Relaxed structures: amorphous Ge37Si24Se39

A learned potential made each cell by melting and quenching, and DFT then relaxed it at 0 K.

A cell of the glass, with its volume free (37 Ge, 39 Se and 24 Si atoms), relaxed in r2SCAN+rVV10:
100
Lattice="13.7799 0 0 0 13.7799 0 0 0 13.7799" pbc="T T T"
Ge 12.415 1.376 0.077
Se 10.482 8.547 0.127
Si 9.658 4.897 0.64
Se 13.357 6.106 0.587
Se 5.343 2.838 0.749
Se 3.134 10.943 0.784
Se 8.86 1.138 0.882
Se 6.469 8.105 1.05
Si 11.186 6.615 1.163
Ge 10.629 2.741 1.335
Se 6.923 11.884 1.317
Se 12.601 13.114 1.488
Se 2.144 1.109 1.574
Se 8.036 5.134 2.21
Si 6.65 9.882 2.424
Ge 5.305 13.652 2.45
Ge 2.81 3.855 2.468
Ge 7.026 1.902 2.653
Si 0.447 0.188 2.874
Se 11.316 6.802 3.401
Se 0.423 3.983 3.66
Ge 10.889 2.225 3.781
Se 4.764 10.08 3.816
Se 8.3 9.529 3.931
Se 1.431 12.201 3.949
Se 4.053 2.359 4.027
Se 9.635 0.166 4.187
Se 3.109 6.152 4.192
Ge 9.12 6.022 4.276
Ge 13.296 1.84 4.394
Ge 5.168 12.581 4.742
Se 9.688 3.691 5.203
Si 6.46 9.437 5.349
Ge 1.672 4.82 5.598
Si 2.855 12.839 5.709
Si 3.241 3.041 6.029
Se 6.254 7.266 6.015
Si 3.96 7.015 6.239
Se 12.491 12.956 6.303
Si 8.935 0.253 6.36
Se 12.95 9.399 6.489
Si 6.554 11.508 6.467
Se 6.885 1.189 6.708
Ge 13.726 1.201 6.745
Ge 11.759 4.877 6.709
Se 2.85 9.09 6.656
Se 8.812 11.8 6.892
Ge 2.403 1.037 7.05
Se 5.049 3.839 7.224
Ge 0.327 5.825 7.433
Si 2.004 11.402 7.37
Si 0.84 8.233 7.534
Si 13.48 11.351 7.62
Ge 12.152 2.69 7.993
Se 10.347 0.981 8.123
Si 4.047 5.676 8.202
Se 9.996 8.211 8.163
Se 8.379 4.824 8.381
Ge 5.688 11.474 8.679
Ge 10.663 5.885 8.778
Se 6.563 9.301 9.146
Ge 7.146 1.446 9.182
Ge 1.898 5.115 9.218
Ge 3.341 11.503 9.259
Si 3.047 1.475 9.38
Se 12.328 11.493 9.649
Ge 9.263 2.733 9.707
Si 0.93 8.659 9.867
Ge 5.567 6.462 9.959
Ge 1.35 2.92 10.224
Ge 6.838 12.951 10.232
Ge 5.131 2.379 10.284
Si 9.446 7.877 10.33
Si 12.729 2.549 10.382
Ge 8.024 5.912 10.54
Si 2.791 9.768 10.724
Ge 3.184 13.38 10.747
Si 12.919 9.668 10.941
Ge 1.228 6.61 11.036
Si 7.908 9.599 11.003
Se 8.737 11.735 11.132
Se 4.696 4.562 11.275
Ge 4.335 8.058 11.422
Se 11.784 0.75 11.548
Se 11.809 4.171 11.733
Ge 11.354 7.978 11.723
Se 1.133 13.083 11.985
Si 12.928 6.138 12.129
Ge 5.19 13.231 12.07
Ge 8.462 1.851 12.267
Ge 6.022 1.643 12.535
Se 2.068 3.087 12.541
Ge 8.186 4.375 12.542
Ge 6.159 9.136 12.668
Si 1.885 10.837 12.672
Se 2.739 6.98 12.868
Se 13.609 10.023 13.14
Si 0.997 1.32 13.42
Ge 5.242 11.254 13.427
Ge 5.959 5.076 13.527

A cell of the glass, with its volume free (37 Ge, 39 Se and 24 Si atoms), relaxed in r2SCAN+rVV10:
100
Lattice="13.6779 0 0 0 13.6779 0 0 0 13.6779" pbc="T T T"
Ge 2.629 12.171 0.267
Si 1.009 2.382 0.443
Si 11.065 1.668 0.481
Ge 11.333 4.08 0.472
Ge 8.378 6.166 0.564
Ge 6.659 4.312 0.862
Se 13.654 12.357 0.914
Ge 5.036 8.34 1.018
Se 3.164 2.151 1.091
Ge 0.012 4.437 1.149
Se 1.789 8.041 1.095
Ge 7.52 8.331 1.288
Si 13.107 0.905 1.392
Se 9.106 0.921 1.476
Ge 4.922 5.869 1.73
Ge 10.161 5.352 2.224
Se 12.11 9.595 2.251
Ge 3.528 11.655 2.548
Ge 3.253 4.152 2.553
Ge 7.922 4.639 2.948
Ge 5.158 9.954 2.935
Si 13.331 11.334 2.993
Se 7.258 11.373 2.988
Si 0.966 4.518 3.348
Ge 8.392 9.137 3.517
Se 4.493 13.636 3.539
Si 9.515 0.901 3.711
Si 12.868 1.301 3.732
Se 4.103 6.789 3.958
Ge 1.741 10.817 3.997
Ge 11.365 6.541 4.124
Ge 10.758 8.971 4.129
Se 11.001 2.512 4.327
Si 6.439 13.004 4.549
Se 7.486 1.395 4.596
Se 0.893 2.529 4.609
Se 4.33 3.22 4.561
Se 10.12 12.559 4.576
Ge 0.143 6.461 4.656
Ge 12.508 12.782 4.692
Ge 7.321 5.856 5.003
Ge 5.057 8.758 5.092
Ge 1.247 8.676 5.172
Ge 5.028 5.239 5.589
Ge 7.398 8.317 5.654
Se 2.036 12.469 5.758
Si 10.559 5.688 6.248
Se 8.731 4.323 6.297
Si 3.208 8.366 6.563
Ge 11.086 9.372 6.555
Se 6.344 12.253 6.672
Ge 13.62 11.99 6.79
Si 0.194 5.883 7.044
Ge 13.47 9.532 6.99
Se 12.113 4.424 7.441
Si 3.649 6.178 7.387
Ge 10.469 0.572 7.616
Se 2.007 4.585 7.565
Ge 10.012 7.496 7.676
Se 10.1 11.485 7.756
Ge 7.569 7.333 7.98
Se 3.468 9.972 8.173
Si 12.786 13.549 8.422
Ge 7.73 13.564 8.37
Se 6.881 2.212 8.473
Se 0.707 1.543 8.553
Si 13.658 7.721 8.555
Se 4.709 6.378 9.388
Ge 11.548 6.985 9.525
Se 7.379 9.155 9.658
Se 10.501 2.164 9.844
Se 5.891 12.186 9.911
Ge 3.541 8.393 9.958
Si 10.647 11.335 9.982
Si 8.269 2.894 10.135
Se 7.936 5.149 10.215
Se 12.631 12.461 10.445
Si 1.856 1.15 10.517
Si 1.328 7.82 10.475
Se 3.974 2.028 10.673
Se 2.412 12.613 10.687
Se 11.031 9.197 10.834
Si 4.459 13.519 11.144
Si 8.825 8.458 11.259
Se 1.477 5.845 11.648
Se 0.674 9.661 11.655
Si 9.397 12.438 11.688
Se 0.381 2.214 11.881
Ge 11.492 5.343 11.858
Si 9.189 6.168 11.928
Ge 10.088 1.023 12
Se 4.388 9.284 12.019
Ge 7.075 11.868 12.037
Se 7.907 2.075 12.213
Ge 8.176 9.845 13.146
Si 2.394 9.704 13.2
Se 5.373 13.145 13.242
Se 12.045 7.267 13.35
Si 0.486 6.498 13.619
Se 10.062 11.297 13.567

A cell of the glass, with its volume free (37 Ge, 39 Se and 24 Si atoms), relaxed in r2SCAN+rVV10:
100
Lattice="13.655 0 0 0 13.655 0 0 0 13.655" pbc="T T T"
Ge 7.086 7.765 0.468
Se 5.933 4.236 0.592
Se 2.416 2.327 0.789
Ge 7.625 13.446 0.861
Se 9.864 3.588 1.022
Ge 4.79 2.015 1.11
Ge 2.573 4.67 1.247
Se 12.328 6.771 1.464
Si 8.598 1.859 1.825
Se 12.636 1.481 2.019
Ge 0.354 5.206 2.243
Se 3.497 9.431 2.266
Se 9.182 10.799 2.3
Se 8.825 7.049 2.462
Ge 5.713 8.412 2.503
Ge 10.476 0.922 2.957
Ge 10.641 8.799 3.223
Se 12.523 11.308 3.225
Si 5.208 2.722 3.369
Si 13.153 3.223 3.405
Ge 3.867 4.712 3.396
Se 5.734 12.111 3.434
Si 7.508 3.14 3.549
Ge 7.174 10.196 3.626
Si 10.516 12.282 3.61
Se 2.104 12.575 3.715
Ge 5.41 6.496 3.959
Si 3.856 10.935 3.956
Ge 7.67 5.559 4.078
Se 0.817 6.518 4.227
Se 11.483 4.249 4.591
Se 4.782 1.294 5.089
Ge 10.604 2.105 5.097
Si 1.004 2.759 5.226
Ge 2.507 0.822 5.3
Ge 2.253 4.864 5.273
Ge 0.026 11.958 5.313
Se 7.659 0.128 5.646
Si 8.316 2.361 5.658
Se 10.297 9.028 5.669
Si 8.431 10.312 5.727
Si 9.466 12.389 5.718
Ge 12.308 0.574 6.02
Si 4.787 7.509 6.037
Si 3.976 9.739 6.021
Ge 8.748 6.041 6.272
Se 1.79 9.813 6.692
Si 7.708 4.02 7.236
Ge 6.865 7.479 7.228
Se 13.58 2.335 7.263
Ge 3.149 6.157 7.274
Se 5.438 3.555 7.434
Se 2.695 13.429 7.406
Se 10.859 12.823 7.545
Si 7.155 9.834 7.582
Se 5.138 10.91 7.645
Se 12.922 7.845 7.905
Ge 1.629 7.947 8.17
Ge 8.974 0.957 8.54
Se 10.892 3.662 8.705
Si 4.662 5.126 8.924
Ge 1.069 0.641 9.005
Se 9.803 7.651 8.983
Ge 1.084 4.633 9.264
Se 8.455 10.699 9.308
Se 6.397 0.123 9.378
Ge 8.648 4.168 9.458
Ge 6.229 6.886 9.513
Si 11.852 7.073 9.792
Se 13.192 11.492 10.016
Si 12.364 4.81 10.064
Si 8.444 6.403 10.349
Ge 2.474 8.277 10.482
Se 1.907 2.659 10.573
Ge 4.163 3.556 10.737
Si 7.128 11.958 10.699
Se 3.117 12.501 10.672
Ge 4.913 8.551 10.782
Si 9.625 0.874 10.907
Ge 5.892 1.708 11.236
Ge 8.127 2.691 11.305
Se 1.661 6.133 11.318
Se 11.822 1.133 11.491
Si 1.28 11.524 11.504
Se 12.137 8.157 11.78
Si 5.589 10.647 11.9
Si 12.246 12.577 11.851
Se 12.063 4.361 12.293
Ge 8.709 12.902 12.345
Se 1.685 9.48 12.385
Se 10.53 11.339 12.606
Ge 3.687 5.168 12.66
Ge 8.836 6.471 12.746
Se 4.74 7.36 12.928
Si 11.363 6.407 13.037
Ge 3.91 12.005 13.104
Ge 5.575 0.274 13.24
Ge 8.146 4.178 13.205
Se 7.401 9.98 13.212
Se 0.374 12.632 13.283

A cell of the glass, with its volume free (37 Ge, 39 Se and 24 Si atoms), relaxed in r2SCAN+rVV10:
100
Lattice="13.6534 0 0 0 13.6534 0 0 0 13.6534" pbc="T T T"
Se 11.631 10.518 0.106
Si 1.787 11.793 0.233
Se 0.456 0.01 0.596
Ge 10.228 0.378 0.879
Se 7.997 10.83 0.856
Se 0.791 7.507 0.982
Ge 6.229 0.935 1.066
Si 5.396 3.188 1.325
Se 9.906 4.087 1.337
Ge 4.669 10.4 1.383
Ge 2.975 2.932 1.645
Ge 4.481 12.966 1.735
Se 2.194 10.661 2.122
Ge 12.134 13.038 2.171
Se 4.263 7.18 2.28
Se 10.981 7.957 2.313
Ge 8.309 0.864 2.379
Se 7.499 6.465 2.421
Ge 2.385 0.609 2.463
Se 13.105 4.23 2.452
Si 2.038 6.824 2.728
Si 6.683 4.371 2.892
Si 8.648 3.128 3.021
Ge 9.863 5.926 3.021
Ge 1.738 4.512 3.091
Si 8.279 10.926 3.159
Ge 5.95 10.283 3.624
Ge 9.986 9.36 3.934
Si 12.354 0.874 4.118
Si 12.189 3.216 4.303
Ge 8.546 13.034 4.287
Si 4.907 6.693 4.458
Ge 0.971 13.588 4.591
Se 5.27 4.427 4.685
Se 1.262 7.815 4.65
Se 4.839 12.156 4.812
Ge 9.926 3.919 4.885
Se 11.901 10.497 4.861
Se 2.711 1.682 5.09
Si 6.404 8.387 5.067
Si 1.74 3.767 5.358
Si 10.523 0.176 5.454
Ge 8.726 8.228 5.705
Si 3.047 7.02 5.877
Si 6.714 12.853 5.907
Se 13.301 3.82 6.22
Ge 8.904 5.803 6.427
Se 9.781 2.008 6.602
Ge 10.878 11.751 6.67
Se 6.501 1.301 6.871
Se 2.762 5.01 7.003
Ge 5.709 9.104 7.208
Se 6.655 5.527 7.36
Ge 9.093 10.158 7.404
Se 0.903 12.238 7.387
Se 3.363 8.61 7.507
Si 6.905 11.17 7.582
Se 10.508 5.965 8.18
Se 3.154 1.147 8.381
Ge 12.503 11.556 8.548
Si 5.35 0.771 8.749
Ge 6.864 7.478 8.707
Se 11.826 2.104 9.072
Si 2.23 12.878 9.15
Se 9.107 13.299 9.331
Si 5.77 12.198 9.372
Ge 9.144 7.3 9.562
Ge 12.46 9.233 9.635
Ge 10 9.584 9.636
Se 3.736 11.203 9.564
Se 13.414 5.284 9.827
Se 7.687 3.625 9.958
Se 4.199 5.536 10.12
Si 10.71 0.73 10.551
Ge 5.986 2.113 10.617
Si 13.079 3.176 10.619
Ge 2.39 7.316 10.736
Si 12.358 12.754 10.66
Ge 5.771 7.392 10.919
Se 1.5 2.296 11.12
Ge 9.067 11.501 11.055
Ge 1 13.304 11.251
Si 12.496 10.64 11.636
Se 6.633 11.946 11.569
Ge 4.413 3.729 11.708
Ge 9.185 6.307 11.779
Si 12.8 5.6 12.047
Se 4.122 8.638 11.974
Se 1.174 10.578 12.003
Ge 8.507 3.907 12.217
Ge 7.047 0.706 12.378
Ge 9.435 1.523 12.487
Se 12.018 3.49 12.607
Se 7.439 7.692 12.65
Se 11.263 7.14 12.669
Ge 1.377 6.08 12.76
Ge 2.288 3.71 13.039
Se 3.586 12.91 13.008
Se 6.083 4.587 13.237
Si 9.78 11.879 13.455

A cell of the glass, with its volume free (37 Ge, 39 Se and 24 Si atoms), relaxed in r2SCAN+rVV10:
100
Lattice="13.6817 0 0 0 13.6817 0 0 0 13.6817" pbc="T T T"
Si 11.573 2.288 0.059
Ge 6.638 0.098 0.192
Se 6.535 7.931 0.157
Se 2.564 8.273 0.202
Se 1.721 2.118 0.334
Si 5.711 11.62 0.35
Si 10.11 0.642 0.722
Ge 0.875 9.903 0.869
Si 11.141 12.28 0.951
Ge 9.317 10.737 1.417
Ge 1.968 12.15 1.372
Si 13.44 2.563 1.453
Ge 13.653 4.931 1.47
Se 10.144 8.443 1.601
Ge 9.499 4.17 2.236
Ge 4.374 11.74 2.343
Si 6.729 1.128 2.359
Se 5.882 3.277 2.44
Ge 9.131 1.663 2.652
Se 11.588 5.426 2.686
Se 0.325 8.859 2.98
Ge 12.097 12.419 3.139
Se 6.26 6.655 3.228
Ge 6.862 9.373 3.273
Ge 0.721 13.214 3.282
Se 5.01 0.099 3.505
Se 8.499 11.773 3.464
Si 0.289 1.867 3.652
Ge 1.258 5.134 3.683
Ge 8.099 5.284 4.021
Se 2.819 6.902 3.994
Se 4.603 10.055 4.017
Se 2.233 3.01 4.098
Si 12.624 10.338 4.059
Ge 10.676 9.006 4.337
Si 6.608 3.514 4.629
Ge 10.165 1.394 4.842
Ge 12.773 5.065 5.025
Si 4.809 6.374 5.037
Ge 10.398 12.548 5.07
Si 8.421 8.803 5.175
Se 1.823 12.291 5.21
Ge 12.284 2.635 5.3
Ge 11.473 7.084 5.59
Ge 8.043 2.023 5.921
Se 4.913 4.284 5.972
Se 8.983 6.534 5.978
Si 0.202 10.887 6.009
Se 7.048 13.57 6.352
Se 5.307 7.969 6.547
Se 1.256 8.951 6.564
Se 9.759 9.88 6.656
Se 0.502 5.577 7.305
Ge 13.035 7.757 7.416
Se 12.736 2.246 7.648
Se 8.216 3.41 7.881
Se 12.811 11.849 7.878
Se 2.368 13.651 8.37
Ge 5.447 6.439 8.552
Si 7.55 13.446 8.579
Ge 12.933 4.349 8.914
Se 9.637 12.581 8.914
Se 3.055 6.901 9.038
Se 4.98 2.196 9.154
Si 7.252 1.935 9.327
Si 0.812 12.311 9.44
Ge 8.333 8.385 9.509
Ge 11.961 8.563 9.472
Se 5.902 12.179 9.531
Si 4.218 0.1 9.731
Se 11.215 6.132 9.707
Se 5.808 8.594 10.062
Se 1.922 10.41 10.065
Se 10.574 2.436 10.235
Se 2.384 3.589 10.766
Se 8.235 6.225 10.783
Si 0.357 8.829 10.814
Si 2.973 5.824 10.994
Ge 0.098 3.844 11.222
Si 8.535 2.111 11.287
Ge 9.742 12.01 11.289
Ge 13.578 13.458 11.448
Si 12.404 1.908 11.603
Ge 8.901 9.756 11.579
Si 6.368 7.104 11.722
Si 3.707 13.544 12.002
Se 4.924 5.351 12.088
Si 1.477 7.248 12.14
Ge 11.031 6.181 12.248
Se 4.15 11.309 12.414
Ge 11.957 11.924 12.387
Ge 8.671 0.142 12.56
Ge 12.886 9.709 12.698
Ge 13.412 5.746 12.793
Se 5.023 1.509 12.875
Se 7.848 3.589 12.884
Ge 10.694 8.555 12.901
Si 1.66 0.001 13.121
Ge 10.036 4.26 13.527
Ge 7.475 10.121 13.531

A cell of the glass, with its volume free (37 Ge, 39 Se and 24 Si atoms), relaxed in r2SCAN+rVV10:
100
Lattice="13.5751 0 0 0 13.5751 0 0 0 13.5751" pbc="T T T"
Si 1.742 5.061 0.229
Ge 3.921 3.894 0.32
Se 5.231 10.929 0.267
Si 6.126 4.953 0.456
Si 9.124 11.558 0.741
Se 0.103 3.528 0.857
Ge 5.84 7.274 0.985
Ge 1.98 7.326 1.086
Si 11.214 10.622 1.174
Se 9.291 0.208 1.253
Ge 1.388 12.901 1.429
Si 9.323 4.669 1.612
Se 3.877 2.207 2.032
Ge 11.329 8.488 2.327
Si 12.795 11.984 2.304
Se 7.175 4.144 2.351
Si 3.956 7.083 2.447
Ge 0.176 7.986 2.548
Ge 7.594 8.22 2.452
Si 8.056 10.616 2.541
Ge 7.11 0.711 2.713
Si 9.594 6.843 2.656
Se 10.54 3.116 2.81
Si 12.572 4.122 2.79
Se 6.319 11.903 3.316
Ge 0.079 10.179 3.721
Se 2.235 11.564 3.687
Se 12.2 0.05 3.815
Se 3.044 5.519 3.912
Se 4.294 8.878 3.935
Si 3.704 3.311 4.006
Ge 13.272 6.101 4.048
Ge 9.516 10.732 4.504
Si 6.547 8.489 4.62
Ge 11.49 9.317 4.702
Ge 0.156 3.767 4.836
Si 8.318 0.564 4.927
Se 9.547 6.165 4.884
Si 10.332 12.933 4.986
Se 2.026 2.249 5.186
Se 5.596 3.113 5.249
Si 11.576 7.051 5.438
Se 6.339 6.566 5.861
Se 1.137 8.509 5.895
Si 7.572 10.287 5.908
Ge 3.046 12.161 5.887
Ge 3.568 7.674 6.149
Se 8.764 2.354 6.295
Ge 7.055 12.639 6.434
Se 12.187 3.407 6.626
Se 0.94 12.023 7.075
Se 11.202 13.117 7.128
Ge 4.802 13.539 7.078
Se 4.038 10.134 7.185
Ge 4.595 2.428 7.355
Si 1.756 9.955 7.477
Se 1.639 5.434 7.6
Se 11.886 7.01 7.698
Se 8.333 9.216 7.794
Si 9.525 0.898 7.887
Si 7.141 7.251 7.91
Si 12.977 5.046 8.02
Ge 0.566 1.312 8.318
Ge 2.345 3.231 8.326
Se 8.609 5.709 8.643
Se 7.929 13.067 8.687
Se 6.302 2.94 9.042
Se 5.341 7.367 9.299
Se 10.204 2.351 9.526
Se 0.77 9.585 9.505
Ge 4.349 13.243 9.469
Ge 2.021 0.093 9.964
Ge 12.539 1.991 10.197
Se 5.434 11.219 10.181
Se 10.661 8.718 10.299
Ge 12.682 4.443 10.388
Se 3.27 4.476 10.416
Si 5.365 1.521 10.593
Ge 8.974 6.942 10.752
Ge 6.789 8.695 10.782
Ge 0.812 11.773 10.893
Ge 11.844 12.081 10.875
Ge 0.992 7.794 11.264
Ge 1.196 5.318 11.426
Ge 10.686 5.316 11.623
Si 3.736 2.647 11.835
Si 12.251 8.356 11.864
Se 7.199 4.378 12.103
Se 8.558 11.109 12.139
Se 2.019 1.226 12.187
Si 6.378 11.908 12.152
Se 12.181 0.7 12.259
Ge 9.497 1.082 12.293
Se 6.409 0.633 12.469
Ge 5.036 8.752 12.714
Ge 2.517 8.866 12.848
Ge 12.496 10.509 12.801
Ge 9.409 3.662 12.965
Ge 1.327 11.012 13.245
Se 11.755 6.661 13.321
